Relaxed structures: TaNbNi3

In TaNbNi3, every Ni atom was replaced by Pd or Pt. Each began in the structure of TaNbNi3, and the atoms and the lattice relaxed within its symmetry.

TaNbNi3 (P4mm), relaxed in r2SCAN (VASP):
{"group": "P4mm", "cell": {"a": 3.152, "c": 13.596}, "sites": [["Nb", "1a", 0, 0, 0.3562], ["Nb", "1a", 0, 0, 0.9324], ["Ni", "1a", 0, 0, 0.1632], ["Ni", "1a", 0, 0, 0.5479], ["Ni", "1a", 0, 0, 0.7393], ["Ni", "1b", 0.5, 0.5, 0.2601], ["Ni", "1b", 0.5, 0.5, 0.4523], ["Ni", "1b", 0.5, 0.5, 0.8366], ["Ta", "1b", 0.5, 0.5, 0.0682], ["Ta", "1b", 0.5, 0.5, 0.6439]]}

TaNbNi3 (P4mm), relaxed in PBEsol (VASP):
{"group": "P4mm", "cell": {"a": 3.136, "c": 13.523}, "sites": [["Nb", "1a", 0, 0, 0.3561], ["Nb", "1a", 0, 0, 0.9326], ["Ni", "1a", 0, 0, 0.1629], ["Ni", "1a", 0, 0, 0.5478], ["Ni", "1a", 0, 0, 0.7398], ["Ni", "1b", 0.5, 0.5, 0.2597], ["Ni", "1b", 0.5, 0.5, 0.4523], ["Ni", "1b", 0.5, 0.5, 0.8369], ["Ta", "1b", 0.5, 0.5, 0.0678], ["Ta", "1b", 0.5, 0.5, 0.6439]]}

TaNbPd3 (P4mm), relaxed in PBEsol (VASP):
{"group": "P4mm", "cell": {"a": 3.319, "c": 14.331}, "sites": [["Nb", "1a", 0, 0, 0.3536], ["Nb", "1a", 0, 0, 0.94], ["Pd", "1a", 0, 0, 0.1528], ["Pd", "1a", 0, 0, 0.5509], ["Pd", "1a", 0, 0, 0.7418], ["Pd", "1b", 0.5, 0.5, 0.2574], ["Pd", "1b", 0.5, 0.5, 0.4498], ["Pd", "1b", 0.5, 0.5, 0.8469], ["Ta", "1b", 0.5, 0.5, 0.0602], ["Ta", "1b", 0.5, 0.5, 0.6466]]}

TaNbPt3 (P4mm), relaxed in PBEsol (VASP):
{"group": "P4mm", "cell": {"a": 3.363, "c": 14.27}, "sites": [["Nb", "1a", 0, 0, 0.3534], ["Nb", "1a", 0, 0, 0.9386], ["Pt", "1a", 0, 0, 0.1494], ["Pt", "1a", 0, 0, 0.551], ["Pt", "1a", 0, 0, 0.7427], ["Pt", "1b", 0.5, 0.5, 0.2569], ["Pt", "1b", 0.5, 0.5, 0.4493], ["Pt", "1b", 0.5, 0.5, 0.8505], ["Ta", "1b", 0.5, 0.5, 0.0616], ["Ta", "1b", 0.5, 0.5, 0.6466]]}

TaNbPd3 (P4mm), held on the lattice of TaNbNi3, relaxed in r2SCAN (VASP):
{"group": "P4mm", "cell": {"a": 3.152, "c": 13.597}, "sites": [["Nb", "1a", 0, 0, 0.3528], ["Nb", "1a", 0, 0, 0.9415], ["Pd", "1a", 0, 0, 0.1533], ["Pd", "1a", 0, 0, 0.5495], ["Pd", "1a", 0, 0, 0.7447], ["Pd", "1b", 0.5, 0.5, 0.2551], ["Pd", "1b", 0.5, 0.5, 0.4506], ["Pd", "1b", 0.5, 0.5, 0.847], ["Ta", "1b", 0.5, 0.5, 0.0582], ["Ta", "1b", 0.5, 0.5, 0.6473]]}

TaNbPd3 (P4mm), held on the lattice of TaNbNi3, relaxed in PBEsol (VASP):
{"group": "P4mm", "cell": {"a": 3.136, "c": 13.523}, "sites": [["Nb", "1a", 0, 0, 0.3528], ["Nb", "1a", 0, 0, 0.9416], ["Pd", "1a", 0, 0, 0.1533], ["Pd", "1a", 0, 0, 0.5492], ["Pd", "1a", 0, 0, 0.7452], ["Pd", "1b", 0.5, 0.5, 0.2547], ["Pd", "1b", 0.5, 0.5, 0.4509], ["Pd", "1b", 0.5, 0.5, 0.8471], ["Ta", "1b", 0.5, 0.5, 0.058], ["Ta", "1b", 0.5, 0.5, 0.6473]]}
